Relaxed structures from a DFT study of these cases:
- an N vacancy with added F near the interface of pseudomorphic Al0.25Ga0.75N on GaN(0001)
- an N vacancy near the interface of pseudomorphic Al0.25Ga0.75N on GaN(0001)

They can include metastable forms and reference structures, such as a clean host or a free molecule. Learned potentials proposed many of the starting structures, and made any amorphous part.

A periodic cell (Al20FGa140N160, charge +1), relaxed in r2SCAN:
321
Lattice="12.7344 0 0 0 11.0283 0 0 0 25.7721" pbc="T T T"
N 3.182 1.792 0.617
N 12.691 7.376 0.617
N 6.359 1.84 0.706
N 9.54 1.838 0.66
N 12.721 1.804 0.675
N 4.803 4.606 0.662
N 7.948 4.595 0.704
N 11.106 4.604 0.676
N 6.359 7.349 0.661
N 3.206 7.374 0.662
N 9.537 7.353 0.705
N 1.585 10.099 0.702
N 4.773 10.104 0.704
N 7.951 10.107 0.708
N 11.124 10.105 0.703
N 1.579 4.59 0.752
Ga 3.257 3.616 1.198
Ga 12.647 3.628 1.237
Ga 1.575 6.531 1.198
Ga 1.591 0.911 1.317
Ga 4.773 0.908 1.328
Ga 7.954 0.918 1.33
Ga 11.116 0.909 1.326
Ga 6.368 3.674 1.341
Ga 9.527 3.667 1.327
Ga 4.774 6.435 1.323
Ga 7.943 6.434 1.33
Ga 11.131 6.44 1.318
Ga 3.183 9.197 1.339
Ga 6.362 9.179 1.331
Ga 9.537 9.186 1.341
Ga 12.717 9.194 1.326
N 3.229 3.629 3.143
N 1.571 6.5 3.143
N 12.683 3.649 3.218
Ga 1.58 4.591 3.184
N 1.588 0.921 3.281
N 4.763 0.915 3.29
N 7.952 0.917 3.289
N 11.133 0.918 3.286
N 6.354 3.676 3.298
N 9.541 3.674 3.287
N 4.752 6.422 3.29
N 7.945 6.432 3.29
N 11.14 6.433 3.282
N 3.174 9.184 3.297
N 6.356 9.18 3.291
N 9.541 9.187 3.296
N 12.725 9.187 3.288
Ga 3.175 1.846 3.914
Ga 6.359 1.834 3.926
Ga 9.541 1.836 3.928
Ga 12.729 1.83 3.913
Ga 4.748 4.581 3.92
Ga 7.947 4.595 3.925
Ga 11.13 4.599 3.913
Ga 0 7.345 3.913
Ga 3.156 7.34 3.919
Ga 6.35 7.344 3.931
Ga 9.54 7.349 3.926
Ga 1.584 10.108 3.924
Ga 4.768 10.104 3.925
Ga 7.948 10.105 3.927
Ga 11.132 10.106 3.923
F 2.04 4.858 5.027
N 6.361 1.837 5.885
N 9.545 1.838 5.884
N 12.73 1.838 5.875
N 3.176 1.854 5.885
N 4.751 4.579 5.895
N 7.952 4.597 5.882
N 11.139 4.595 5.874
N 0.008 7.343 5.885
N 3.154 7.346 5.896
N 6.348 7.343 5.888
N 9.549 7.347 5.884
N 1.586 10.116 5.886
N 4.77 10.106 5.883
N 7.951 10.105 5.884
N 11.135 10.106 5.881
Ga 1.589 0.922 6.534
Ga 4.778 0.908 6.525
Ga 7.952 0.914 6.525
Ga 11.129 0.909 6.523
Ga 6.371 3.676 6.528
Ga 9.534 3.675 6.523
N 1.591 4.598 6.454
Ga 4.758 6.426 6.537
Ga 7.951 6.434 6.525
Ga 11.138 6.435 6.532
Ga 3.183 9.199 6.53
Ga 6.362 9.184 6.526
Ga 9.542 9.187 6.525
Ga 12.723 9.202 6.524
Ga 12.629 3.618 6.59
Ga 3.297 3.595 6.698
Ga 1.576 6.576 6.698
N 1.595 0.924 8.487
N 4.776 0.919 8.48
N 7.959 0.922 8.478
N 11.146 0.926 8.476
N 0 3.678 8.526
N 6.372 3.68 8.485
N 9.557 3.682 8.476
N 4.769 6.432 8.493
N 7.958 6.434 8.478
N 11.146 6.438 8.485
N 3.185 9.195 8.488
N 6.367 9.19 8.478
N 9.55 9.193 8.48
N 12.73 9.195 8.48
N 3.219 3.657 8.606
N 1.59 6.477 8.606
Ga 0.003 1.827 9.147
Ga 6.369 1.839 9.125
Ga 9.551 1.842 9.119
Ga 7.966 4.598 9.124
Ga 11.133 4.608 9.146
Ga 6.369 7.354 9.123
Ga 9.546 7.355 9.123
Ga 1.589 10.11 9.13
Ga 4.782 10.112 9.127
Ga 7.957 10.112 9.121
Ga 11.138 10.117 9.123
Ga 3.191 1.807 9.176
Ga 1.604 4.604 9.177
Ga 4.806 4.608 9.177
Ga 3.207 7.375 9.178
Ga 12.708 7.378 9.175
N 0.001 1.836 11.091
N 3.185 1.828 11.11
N 6.367 1.839 11.078
N 9.552 1.842 11.068
N 1.596 4.6 11.112
N 4.784 4.605 11.114
N 7.964 4.599 11.076
N 11.14 4.602 11.09
N 3.194 7.359 11.115
N 6.369 7.355 11.072
N 9.55 7.352 11.075
N 12.723 7.362 11.108
N 1.588 10.111 11.082
N 4.78 10.113 11.079
N 7.957 10.113 11.073
N 11.143 10.116 11.075
Ga 1.59 0.916 11.741
Ga 4.783 0.917 11.736
Ga 7.962 0.922 11.717
Ga 11.136 0.922 11.724
Ga 3.19 3.674 11.739
Ga 6.377 3.675 11.723
Ga 9.55 3.675 11.725
Ga 12.731 3.677 11.725
Ga 1.59 6.444 11.739
Ga 4.787 6.442 11.746
Ga 7.958 6.437 11.721
Ga 11.135 6.438 11.738
Ga 3.186 9.202 11.725
Ga 6.37 9.19 11.72
Ga 9.549 9.193 11.707
Ga 12.73 9.2 11.736
N 1.62 0.938 13.69
N 4.748 0.938 13.687
N 7.99 0.939 13.673
N 11.109 0.939 13.678
N 3.185 3.642 13.69
N 9.55 3.642 13.678
N 6.37 3.676 13.662
N 12.732 3.678 13.664
N 1.56 6.455 13.69
N 4.808 6.455 13.694
N 7.927 6.453 13.676
N 11.17 6.453 13.688
N 3.182 9.197 13.665
N 6.367 9.156 13.676
N 9.55 9.192 13.65
N 12.732 9.16 13.687
Al 3.184 1.839 14.289
Ga 6.37 1.839 14.3
Al 9.549 1.84 14.283
Ga 12.731 1.84 14.302
Ga 1.591 4.597 14.302
Ga 4.778 4.596 14.303
Ga 7.96 4.598 14.299
Ga 11.14 4.596 14.302
Ga 3.183 7.357 14.303
Al 6.37 7.356 14.288
Ga 9.547 7.356 14.298
Al 12.732 7.356 14.289
Ga 1.59 10.112 14.307
Ga 4.777 10.11 14.302
Ga 7.959 10.112 14.292
Ga 11.138 10.112 14.299
N 3.182 1.839 16.179
N 9.549 1.84 16.173
N 7.927 4.579 16.25
N 6.367 7.354 16.177
N 9.548 7.39 16.25
N 12.732 7.354 16.178
N 7.988 10.093 16.245
N 11.108 10.094 16.25
N 6.367 1.875 16.251
N 12.731 1.875 16.253
N 1.558 4.578 16.254
N 4.805 4.579 16.254
N 11.171 4.579 16.253
N 3.182 7.389 16.254
N 1.62 10.093 16.257
N 4.744 10.092 16.252
Al 6.366 3.677 16.849
Al 9.547 9.192 16.847
Ga 1.595 0.925 16.855
Ga 4.768 0.924 16.853
Ga 7.964 0.923 16.851
Ga 11.133 0.924 16.853
Ga 3.182 3.67 16.854
Ga 9.548 3.67 16.853
Al 12.732 3.678 16.851
Ga 1.583 6.438 16.854
Ga 4.781 6.439 16.854
Ga 7.951 6.438 16.852
Ga 11.145 6.439 16.854
Al 3.182 9.191 16.85
Ga 6.367 9.185 16.852
Ga 12.73 9.184 16.853
N 6.364 3.677 18.738
N 12.731 3.677 18.741
N 3.181 9.19 18.738
N 9.545 9.191 18.736
N 1.621 0.94 18.809
N 4.739 0.939 18.807
N 7.989 0.937 18.804
N 11.105 0.939 18.807
N 3.179 3.639 18.81
N 9.547 3.638 18.807
N 1.555 6.452 18.81
N 4.805 6.453 18.809
N 7.923 6.453 18.805
N 11.171 6.453 18.809
N 6.365 9.153 18.805
N 12.729 9.152 18.807
Al 3.181 1.839 19.407
Ga 6.365 1.844 19.404
Al 9.546 1.838 19.405
Ga 12.729 1.846 19.407
Ga 1.582 4.592 19.409
Ga 4.778 4.591 19.406
Ga 7.95 4.594 19.405
Ga 11.143 4.591 19.407
Ga 3.179 7.359 19.407
Al 6.365 7.354 19.404
Ga 9.545 7.361 19.405
Al 12.73 7.353 19.407
Ga 1.593 10.106 19.401
Ga 4.768 10.106 19.404
Ga 7.961 10.107 19.408
Ga 11.131 10.106 19.405
N 3.18 1.838 21.297
N 9.543 1.837 21.293
N 6.366 7.354 21.291
N 12.729 7.352 21.297
N 6.365 1.874 21.36
N 12.726 1.876 21.367
N 1.553 4.575 21.371
N 4.803 4.574 21.366
N 7.921 4.578 21.361
N 11.169 4.574 21.367
N 3.177 7.39 21.366
N 9.542 7.392 21.362
N 1.619 10.089 21.356
N 4.74 10.088 21.36
N 7.986 10.09 21.366
N 11.101 10.089 21.361
Ga 4.782 6.439 21.95
Ga 1.591 0.918 21.951
Ga 4.77 0.919 21.955
Ga 7.959 0.921 21.965
Ga 11.125 0.92 21.958
Ga 3.178 3.668 21.962
Al 6.366 3.673 21.957
Ga 9.541 3.666 21.958
Al 12.727 3.675 21.966
Ga 1.58 6.436 21.962
Ga 7.947 6.437 21.963
Ga 11.137 6.438 21.952
Al 3.179 9.194 21.956
Ga 6.363 9.182 21.964
Al 9.543 9.19 21.965
Ga 12.727 9.188 21.954
N 6.369 3.669 23.849
N 3.179 9.199 23.848
N 1.618 0.93 23.906
N 4.743 0.933 23.91
N 7.986 0.936 23.924
N 11.093 0.935 23.915
N 3.177 3.634 23.932
N 9.537 3.631 23.916
N 12.726 3.674 23.869
N 1.55 6.453 23.932
N 4.813 6.457 23.903
N 7.917 6.45 23.922
N 11.16 6.455 23.907
N 6.362 9.148 23.923
N 9.541 9.189 23.86
N 12.724 9.158 23.91
Al 3.18 1.815 24.497
Ga 6.362 1.84 24.519
Al 9.54 1.836 24.529
Ga 12.724 1.822 24.493
Ga 1.58 4.591 24.513
Ga 4.792 4.601 24.487
Ga 7.948 4.592 24.519
Ga 11.121 4.599 24.494
Ga 3.196 7.367 24.486
Al 6.364 7.352 24.53
Ga 9.538 7.357 24.52
Al 12.709 7.363 24.497
Ga 1.588 10.102 24.514
Ga 4.77 10.106 24.518
Ga 7.955 10.106 24.524
Ga 11.127 10.105 24.517

A periodic cell (Al20FGa140N160, charge -1), relaxed in r2SCAN:
321
Lattice="12.7344 0 0 0 11.0283 0 0 0 25.7721" pbc="T T T"
N 3.176 1.814 0.642
N 6.377 7.36 0.641
N 12.709 7.36 0.641
N 6.358 1.838 0.71
N 9.543 1.839 0.667
N 12.727 1.838 0.71
N 1.581 4.591 0.692
N 4.77 4.591 0.692
N 7.949 4.593 0.71
N 11.137 4.593 0.71
N 3.175 7.353 0.692
N 9.543 7.354 0.708
N 1.584 10.102 0.708
N 4.767 10.101 0.708
N 7.955 10.111 0.71
N 11.131 10.111 0.71
Ga 1.59 0.915 1.342
Ga 4.761 0.915 1.341
Ga 7.955 0.924 1.344
Ga 11.13 0.924 1.344
Ga 3.175 3.65 1.318
Ga 9.543 3.672 1.345
Ga 1.565 6.442 1.318
Ga 4.786 6.442 1.317
Ga 7.946 6.436 1.34
Ga 11.14 6.436 1.34
Ga 6.361 9.181 1.34
Ga 12.724 9.182 1.34
Ga 6.352 3.678 1.357
Ga 12.733 3.678 1.357
Ga 3.175 9.18 1.357
Ga 9.543 9.19 1.353
N 3.175 3.592 3.229
N 1.514 6.471 3.229
N 4.837 6.471 3.228
N 1.574 0.903 3.294
N 4.777 0.903 3.294
N 7.957 0.923 3.297
N 11.129 0.923 3.297
N 6.364 3.672 3.302
N 9.543 3.674 3.297
N 12.721 3.671 3.302
N 7.963 6.431 3.293
N 11.122 6.431 3.293
N 3.175 9.192 3.302
N 6.371 9.199 3.293
N 9.543 9.19 3.303
N 12.714 9.199 3.293
Ga 3.175 1.817 3.923
Ga 6.358 1.839 3.938
Ga 9.543 1.841 3.941
Ga 12.728 1.839 3.938
Ga 1.603 4.603 3.942
Ga 4.748 4.604 3.941
Ga 7.948 4.593 3.938
Ga 11.138 4.593 3.938
Ga 3.176 7.328 3.94
Ga 9.543 7.349 3.936
Ga 6.373 7.357 3.922
Ga 12.712 7.357 3.923
Ga 1.582 10.099 3.939
Ga 4.769 10.1 3.939
Ga 7.953 10.114 3.935
Ga 11.132 10.114 3.935
F 3.176 5.513 4.713
N 3.176 1.84 5.888
N 6.38 1.824 5.896
N 9.543 1.831 5.898
N 12.706 1.824 5.896
N 7.968 4.59 5.895
N 11.118 4.591 5.895
N 9.543 7.345 5.893
N 6.361 7.351 5.887
N 12.726 7.351 5.887
N 1.575 10.131 5.897
N 4.777 10.131 5.897
N 7.955 10.098 5.893
N 11.131 10.098 5.893
N 1.492 4.541 5.965
N 4.86 4.542 5.964
N 3.176 7.459 5.964
Ga 1.578 0.936 6.525
Ga 4.774 0.935 6.525
Ga 7.956 0.903 6.529
Ga 11.13 0.903 6.529
Ga 3.176 3.692 6.518
Ga 9.543 3.672 6.53
Ga 1.597 6.425 6.517
Ga 4.754 6.425 6.517
Ga 7.946 6.427 6.523
Ga 11.14 6.427 6.523
Ga 6.353 9.186 6.523
Ga 9.543 9.178 6.525
Ga 12.733 9.186 6.523
Ga 6.404 3.65 6.563
Ga 12.681 3.65 6.563
Ga 3.176 9.245 6.561
N 1.58 0.925 8.488
N 4.772 0.925 8.488
N 7.954 0.91 8.489
N 11.132 0.91 8.489
N 3.176 3.675 8.492
N 6.38 3.663 8.522
N 9.543 3.671 8.491
N 12.706 3.663 8.522
N 1.583 6.433 8.491
N 4.769 6.433 8.491
N 7.951 6.429 8.486
N 11.135 6.429 8.486
N 3.176 9.215 8.521
N 6.358 9.189 8.486
N 9.543 9.184 8.487
N 12.727 9.189 8.486
Ga 3.176 1.841 9.115
Ga 6.365 1.829 9.131
Ga 9.543 1.833 9.119
Ga 12.721 1.829 9.131
Ga 1.581 4.592 9.108
Ga 4.771 4.592 9.108
Ga 7.959 4.595 9.131
Ga 11.127 4.595 9.131
Ga 6.357 7.349 9.113
Ga 9.543 7.345 9.116
Ga 12.729 7.349 9.113
Ga 3.176 7.357 9.107
Ga 1.578 10.118 9.127
Ga 4.774 10.118 9.127
Ga 7.951 10.102 9.118
Ga 11.135 10.102 9.118
N 3.176 1.835 11.075
N 6.362 1.83 11.089
N 9.543 1.836 11.076
N 12.725 1.83 11.089
N 1.585 4.594 11.077
N 4.767 4.594 11.077
N 7.957 4.596 11.089
N 11.129 4.597 11.089
N 3.176 7.35 11.076
N 9.543 7.347 11.077
N 6.361 7.351 11.073
N 12.725 7.351 11.073
N 1.578 10.112 11.086
N 4.774 10.112 11.086
N 7.95 10.107 11.079
N 11.136 10.107 11.079
Ga 1.586 0.919 11.717
Ga 4.765 0.919 11.717
Ga 7.954 0.915 11.715
Ga 11.132 0.915 11.716
Ga 3.176 3.674 11.706
Ga 6.359 3.675 11.699
Ga 9.543 3.671 11.719
Ga 12.727 3.675 11.699
Ga 1.584 6.432 11.706
Ga 4.768 6.432 11.706
Ga 7.95 6.434 11.714
Ga 11.136 6.434 11.714
Ga 3.176 9.189 11.697
Ga 6.361 9.186 11.713
Ga 9.543 9.187 11.7
Ga 12.725 9.186 11.713
N 3.176 9.189 13.649
N 1.615 0.936 13.678
N 4.736 0.936 13.678
N 7.983 0.934 13.677
N 11.103 0.934 13.677
N 3.176 3.639 13.672
N 9.543 3.637 13.68
N 6.36 3.674 13.651
N 12.726 3.674 13.651
N 1.553 6.45 13.671
N 4.799 6.45 13.672
N 7.921 6.45 13.676
N 11.165 6.45 13.676
N 6.36 9.152 13.676
N 9.543 9.188 13.651
N 12.726 9.152 13.676
Al 3.176 1.838 14.275
Ga 6.36 1.837 14.287
Al 9.543 1.835 14.277
Ga 12.726 1.837 14.287
Ga 1.584 4.594 14.284
Ga 4.768 4.594 14.284
Ga 7.95 4.593 14.287
Ga 11.136 4.593 14.287
Ga 3.176 7.351 14.283
Al 6.359 7.35 14.274
Ga 9.543 7.351 14.288
Al 12.727 7.35 14.274
Ga 1.585 10.107 14.286
Ga 4.767 10.107 14.286
Ga 7.952 10.106 14.288
Ga 11.134 10.106 14.288
N 3.176 1.837 16.169
N 9.543 1.836 16.171
N 6.36 1.872 16.244
N 12.726 1.872 16.244
N 1.553 4.575 16.242
N 4.799 4.576 16.242
N 7.92 4.575 16.244
N 11.166 4.576 16.244
N 3.176 7.386 16.241
N 6.359 7.35 16.168
N 9.543 7.386 16.245
N 12.727 7.35 16.168
N 1.615 10.09 16.243
N 4.737 10.089 16.243
N 7.983 10.089 16.245
N 11.103 10.089 16.245
Ga 1.59 0.921 16.845
Ga 4.762 0.921 16.845
Ga 7.957 0.921 16.847
Ga 11.129 0.92 16.847
Ga 3.176 3.668 16.845
Al 6.359 3.675 16.841
Ga 9.543 3.667 16.846
Al 12.727 3.675 16.841
Ga 1.578 6.435 16.845
Ga 4.773 6.435 16.845
Ga 7.945 6.435 16.846
Ga 11.141 6.435 16.846
Al 3.176 9.188 16.84
Ga 6.359 9.181 16.846
Al 9.543 9.188 16.843
Ga 12.726 9.181 16.846
N 6.359 3.674 18.732
N 12.726 3.674 18.732
N 3.175 9.188 18.73
N 9.543 9.189 18.733
N 1.617 0.937 18.801
N 4.735 0.936 18.801
N 7.985 0.937 18.802
N 11.101 0.936 18.802
N 3.176 3.636 18.801
N 9.543 3.636 18.802
N 1.551 6.45 18.8
N 4.801 6.451 18.8
N 7.918 6.45 18.801
N 11.168 6.45 18.802
N 6.36 9.15 18.801
N 12.726 9.15 18.801
Al 3.176 1.836 19.405
Ga 6.36 1.843 19.408
Al 9.543 1.836 19.408
Ga 12.726 1.843 19.408
Ga 1.578 4.59 19.407
Ga 4.774 4.59 19.407
Ga 7.946 4.59 19.407
Ga 11.14 4.59 19.407
Ga 3.176 7.357 19.406
Al 6.36 7.351 19.405
Ga 9.543 7.358 19.407
Al 12.726 7.351 19.405
Ga 1.59 10.104 19.406
Ga 4.762 10.104 19.406
Ga 7.957 10.105 19.409
Ga 11.129 10.104 19.409
N 3.176 1.835 21.291
N 9.543 1.837 21.294
N 6.361 7.351 21.291
N 12.725 7.351 21.291
N 6.36 1.874 21.361
N 12.725 1.874 21.361
N 1.55 4.574 21.36
N 4.801 4.574 21.36
N 7.919 4.574 21.361
N 11.167 4.574 21.361
N 3.176 7.389 21.359
N 9.543 7.39 21.361
N 1.617 10.088 21.359
N 4.735 10.088 21.359
N 7.985 10.09 21.363
N 11.101 10.09 21.363
Ga 1.589 0.92 21.969
Ga 4.762 0.92 21.969
Ga 7.958 0.922 21.974
Ga 11.128 0.922 21.974
Ga 3.175 3.666 21.968
Al 6.36 3.674 21.97
Ga 9.543 3.667 21.974
Al 12.725 3.674 21.97
Ga 1.577 6.435 21.968
Ga 4.775 6.436 21.968
Ga 7.946 6.434 21.969
Ga 11.14 6.435 21.969
Al 3.175 9.189 21.968
Ga 6.359 9.182 21.969
Al 9.543 9.189 21.972
Ga 12.726 9.182 21.969
N 1.615 0.935 23.918
N 4.736 0.934 23.918
N 7.987 0.939 23.925
N 11.099 0.939 23.925
N 3.175 3.63 23.916
N 9.543 3.634 23.925
N 6.362 3.673 23.857
N 12.723 3.673 23.857
N 7.92 6.449 23.918
N 11.166 6.45 23.918
N 1.546 6.453 23.916
N 4.805 6.453 23.916
N 3.175 9.191 23.855
N 6.361 9.152 23.918
N 9.543 9.189 23.861
N 12.725 9.152 23.918
Al 3.176 1.829 24.53
Ga 6.358 1.841 24.535
Al 9.543 1.838 24.544
Ga 12.727 1.841 24.535
Ga 1.579 4.59 24.526
Ga 4.772 4.59 24.526
Ga 7.946 4.591 24.535
Ga 11.139 4.591 24.535
Ga 3.175 7.356 24.526
Al 6.365 7.353 24.53
Ga 9.543 7.355 24.533
Al 12.721 7.353 24.53
Ga 1.588 10.104 24.533
Ga 4.763 10.104 24.533
Ga 7.955 10.107 24.535
Ga 11.13 10.106 24.535

A periodic cell (Al20FGa140N160, net moment 1 μB), relaxed in r2SCAN:
321
Lattice="12.7344 0 0 0 11.0283 0 0 0 25.7721" pbc="T T T"
N 3.177 1.814 0.641
N 6.379 7.361 0.64
N 12.711 7.359 0.641
N 6.36 1.838 0.709
N 9.544 1.839 0.666
N 12.729 1.838 0.709
N 1.582 4.59 0.691
N 4.772 4.591 0.691
N 7.951 4.593 0.709
N 11.138 4.592 0.709
N 3.177 7.353 0.691
N 9.545 7.354 0.707
N 1.586 10.101 0.707
N 4.769 10.102 0.706
N 7.957 10.111 0.709
N 11.133 10.11 0.709
Ga 1.592 0.915 1.334
Ga 4.764 0.916 1.334
Ga 7.957 0.924 1.337
Ga 11.132 0.923 1.337
Ga 0 3.676 1.35
Ga 3.178 3.65 1.31
Ga 6.356 3.677 1.349
Ga 9.545 3.671 1.338
Ga 1.568 6.441 1.31
Ga 4.79 6.442 1.309
Ga 7.948 6.436 1.333
Ga 11.141 6.435 1.333
Ga 3.178 9.181 1.349
Ga 6.364 9.183 1.333
Ga 9.545 9.189 1.346
Ga 12.726 9.181 1.333
N 3.177 3.591 3.225
N 1.513 6.472 3.225
N 4.839 6.472 3.224
N 1.574 0.903 3.291
N 4.776 0.905 3.291
N 7.956 0.923 3.294
N 11.128 0.921 3.294
N 6.364 3.672 3.297
N 9.542 3.673 3.294
N 12.721 3.671 3.299
N 7.963 6.431 3.29
N 11.122 6.43 3.29
N 3.176 9.193 3.299
N 6.371 9.201 3.29
N 9.543 9.19 3.3
N 12.715 9.197 3.29
Ga 3.172 1.816 3.922
Ga 6.356 1.84 3.936
Ga 9.54 1.841 3.939
Ga 12.724 1.838 3.937
Ga 1.597 4.602 3.942
Ga 4.746 4.603 3.937
Ga 7.946 4.594 3.936
Ga 11.135 4.593 3.936
Ga 3.172 7.331 3.941
Ga 6.372 7.36 3.921
Ga 9.54 7.35 3.935
Ga 12.707 7.358 3.924
Ga 1.58 10.099 3.938
Ga 4.767 10.101 3.938
Ga 7.952 10.115 3.934
Ga 11.13 10.114 3.934
F 3.172 5.513 4.706
N 3.174 1.84 5.884
N 6.379 1.826 5.892
N 9.543 1.831 5.894
N 12.706 1.822 5.892
N 7.967 4.591 5.891
N 11.117 4.59 5.892
N 9.543 7.345 5.89
N 12.725 7.35 5.884
N 6.36 7.352 5.883
N 1.575 10.129 5.894
N 4.777 10.132 5.894
N 7.955 10.1 5.889
N 11.132 10.098 5.889
N 1.489 4.541 5.96
N 4.857 4.542 5.956
N 3.174 7.46 5.958
Ga 1.579 0.934 6.529
Ga 4.776 0.936 6.529
Ga 7.958 0.904 6.532
Ga 11.13 0.902 6.533
Ga 3.178 3.691 6.523
Ga 9.544 3.671 6.534
Ga 1.599 6.425 6.522
Ga 4.758 6.426 6.522
Ga 7.948 6.427 6.527
Ga 11.14 6.426 6.528
Ga 0 9.186 6.528
Ga 6.356 9.187 6.527
Ga 9.544 9.178 6.529
Ga 12.682 3.648 6.568
Ga 6.406 3.651 6.566
Ga 3.179 9.246 6.565
N 1.579 0.924 8.486
N 4.77 0.925 8.486
N 7.953 0.911 8.486
N 11.13 0.91 8.487
N 3.175 3.675 8.488
N 6.378 3.664 8.518
N 9.541 3.671 8.489
N 12.705 3.663 8.52
N 1.583 6.433 8.488
N 4.768 6.434 8.487
N 7.95 6.429 8.483
N 11.134 6.429 8.484
N 3.175 9.215 8.518
N 6.358 9.19 8.483
N 9.542 9.184 8.485
N 12.727 9.189 8.484
Ga 3.174 1.841 9.121
Ga 6.363 1.829 9.136
Ga 9.541 1.833 9.125
Ga 12.719 1.828 9.137
Ga 1.578 4.592 9.115
Ga 4.769 4.593 9.115
Ga 7.957 4.596 9.136
Ga 11.125 4.595 9.137
Ga 9.541 7.346 9.122
Ga 12.727 7.349 9.119
Ga 3.174 7.357 9.114
Ga 6.356 7.35 9.119
Ga 1.576 10.118 9.133
Ga 4.773 10.119 9.133
Ga 7.949 10.103 9.123
Ga 11.133 10.103 9.124
N 3.175 1.835 11.075
N 6.361 1.83 11.087
N 9.542 1.836 11.076
N 12.724 1.83 11.088
N 1.584 4.594 11.076
N 4.766 4.595 11.076
N 7.957 4.597 11.088
N 11.128 4.597 11.088
N 3.175 7.35 11.075
N 9.543 7.348 11.077
N 6.361 7.352 11.072
N 12.725 7.351 11.072
N 1.577 10.112 11.085
N 4.774 10.112 11.085
N 7.95 10.107 11.078
N 11.136 10.107 11.078
Ga 1.586 0.919 11.723
Ga 4.765 0.92 11.723
Ga 7.954 0.916 11.721
Ga 11.131 0.915 11.721
Ga 3.175 3.674 11.713
Ga 6.359 3.675 11.705
Ga 9.542 3.671 11.724
Ga 12.726 3.675 11.705
Ga 1.583 6.432 11.712
Ga 4.768 6.433 11.712
Ga 7.949 6.434 11.72
Ga 11.136 6.434 11.72
Ga 3.176 9.189 11.703
Ga 6.36 9.186 11.719
Ga 9.543 9.187 11.706
Ga 12.725 9.186 11.719
N 1.615 0.936 13.679
N 4.736 0.936 13.679
N 7.983 0.934 13.678
N 11.102 0.934 13.678
N 3.175 3.639 13.673
N 9.542 3.637 13.68
N 6.359 3.675 13.652
N 12.726 3.674 13.652
N 1.552 6.45 13.672
N 4.798 6.45 13.672
N 7.92 6.45 13.677
N 11.165 6.45 13.677
N 3.175 9.189 13.65
N 6.36 9.153 13.677
N 9.542 9.188 13.652
N 12.725 9.152 13.677
Al 3.175 1.838 14.28
Ga 6.359 1.837 14.292
Al 9.543 1.835 14.282
Ga 12.726 1.837 14.292
Ga 1.583 4.594 14.289
Ga 4.767 4.594 14.289
Ga 7.95 4.593 14.292
Ga 11.135 4.593 14.292
Ga 3.175 7.351 14.288
Al 6.358 7.35 14.278
Ga 9.543 7.351 14.293
Al 12.727 7.35 14.278
Ga 1.584 10.107 14.291
Ga 4.766 10.107 14.291
Ga 7.951 10.107 14.293
Ga 11.134 10.106 14.293
N 3.176 1.837 16.171
N 9.543 1.836 16.173
N 6.36 1.872 16.246
N 12.726 1.872 16.246
N 1.553 4.575 16.244
N 4.798 4.576 16.244
N 7.92 4.576 16.246
N 11.166 4.576 16.246
N 3.176 7.386 16.243
N 6.359 7.35 16.17
N 9.543 7.386 16.247
N 12.727 7.35 16.17
N 1.615 10.09 16.245
N 4.737 10.089 16.245
N 7.982 10.089 16.247
N 11.103 10.089 16.247
Ga 1.59 0.921 16.848
Ga 4.761 0.921 16.848
Ga 3.176 3.668 16.848
Al 6.359 3.675 16.844
Ga 9.543 3.667 16.849
Al 12.726 3.675 16.844
Ga 1.578 6.435 16.848
Ga 4.773 6.435 16.848
Ga 7.945 6.435 16.849
Ga 11.141 6.435 16.849
Al 3.176 9.188 16.843
Ga 6.359 9.181 16.849
Al 9.543 9.188 16.846
Ga 12.726 9.181 16.849
Ga 7.957 0.921 16.85
Ga 11.129 0.92 16.85
N 6.359 3.674 18.734
N 12.726 3.674 18.734
N 3.176 9.188 18.733
N 9.543 9.189 18.735
N 1.617 0.936 18.803
N 4.735 0.936 18.803
N 7.985 0.937 18.805
N 11.101 0.936 18.805
N 3.176 3.636 18.803
N 9.543 3.636 18.804
N 1.551 6.45 18.803
N 4.801 6.451 18.803
N 7.918 6.45 18.804
N 11.168 6.45 18.804
N 6.36 9.15 18.804
N 12.726 9.15 18.804
Al 3.176 1.836 19.405
Ga 6.36 1.843 19.407
Al 9.543 1.836 19.408
Ga 12.726 1.843 19.407
Ga 1.578 4.59 19.407
Ga 4.774 4.59 19.407
Ga 7.946 4.59 19.407
Ga 11.14 4.59 19.407
Ga 3.176 7.357 19.406
Al 6.36 7.351 19.406
Ga 9.543 7.357 19.407
Al 12.726 7.35 19.406
Ga 1.59 10.104 19.406
Ga 4.762 10.104 19.406
Ga 7.957 10.105 19.409
Ga 11.129 10.104 19.409
N 3.176 1.835 21.293
N 9.543 1.837 21.296
N 6.361 7.351 21.293
N 12.726 7.351 21.293
N 6.361 1.874 21.363
N 12.726 1.874 21.363
N 1.551 4.573 21.362
N 4.802 4.574 21.362
N 7.92 4.574 21.363
N 11.167 4.574 21.363
N 3.176 7.389 21.362
N 9.544 7.39 21.363
N 1.617 10.088 21.361
N 4.735 10.088 21.361
N 7.986 10.09 21.365
N 11.101 10.089 21.365
Ga 1.589 0.92 21.965
Ga 4.763 0.92 21.965
Ga 7.958 0.922 21.97
Ga 11.128 0.921 21.97
Ga 3.176 3.666 21.964
Al 6.361 3.674 21.967
Ga 9.543 3.667 21.97
Al 12.726 3.673 21.967
Ga 1.578 6.435 21.964
Ga 4.775 6.435 21.964
Ga 7.947 6.434 21.965
Ga 11.14 6.434 21.965
Al 3.176 9.189 21.965
Ga 6.36 9.183 21.965
Al 9.543 9.189 21.97
Ga 12.727 9.182 21.965
N 1.615 0.934 23.919
N 4.737 0.935 23.919
N 7.987 0.939 23.926
N 11.099 0.938 23.927
N 3.176 3.631 23.917
N 9.543 3.634 23.926
N 6.362 3.673 23.858
N 12.724 3.672 23.858
N 7.92 6.45 23.919
N 11.166 6.449 23.919
N 1.547 6.452 23.917
N 4.805 6.453 23.917
N 3.176 9.191 23.856
N 6.361 9.152 23.919
N 9.543 9.189 23.862
N 12.725 9.152 23.919
Al 3.176 1.829 24.524
Ga 6.359 1.841 24.527
Al 9.543 1.838 24.538
Ga 12.728 1.841 24.528
Ga 1.58 4.59 24.518
Ga 4.773 4.59 24.518
Ga 7.947 4.591 24.527
Ga 11.139 4.591 24.527
Ga 3.176 7.356 24.518
Al 6.366 7.354 24.523
Ga 9.543 7.354 24.526
Al 12.722 7.353 24.523
Ga 1.588 10.104 24.526
Ga 4.764 10.104 24.526
Ga 7.956 10.107 24.527
Ga 11.131 10.107 24.527
